Relaxed surfaces of CsCrGeSeS3 (R-3)

Miller indices refer to the conventional cell with roughly a = 6.2 Å, c = 37.2 Å. A slab's termination, or an adsorbate's site, needn't be the most stable one. Unless it was free, the lattice is the bulk crystal's, which may come from another functional.

A (0001) slab (4 Cr, 4 Cs, 4 Ge, 12 S and 4 Se atoms), relaxed in r2SCAN:
28
Lattice="6.1226 0 0 -0.0071 10.5621 0 0 0 25.3404" pbc="T T F"
Cs 0.017 0.025 8.234
Cs 3.075 5.306 8.234
Se 0.01 3.55 8.351
Se 3.068 8.832 8.351
Ge 0.026 3.545 10.634
Ge 3.084 8.826 10.634
S 2.225 3.549 11.249
S 5.282 8.83 11.249
S 1.984 0.158 11.279
S 5.057 1.641 11.28
S 5.042 5.439 11.279
S 1.992 6.922 11.28
Cr 0.03 0.01 12.682
Cr 3.09 1.794 12.658
Cr 3.088 5.291 12.682
Cr 0.025 7.075 12.658
S 4.185 0.164 14.06
S 1.136 1.646 14.061
S 3.953 3.536 14.091
S 1.121 5.445 14.06
S 4.194 6.927 14.061
S 0.888 8.817 14.091
Ge 0.029 3.541 14.707
Ge 3.087 8.822 14.707
Se 0.045 3.535 16.989
Se 3.103 8.816 16.989
Cs 3.103 1.78 17.106
Cs 0.038 7.061 17.106
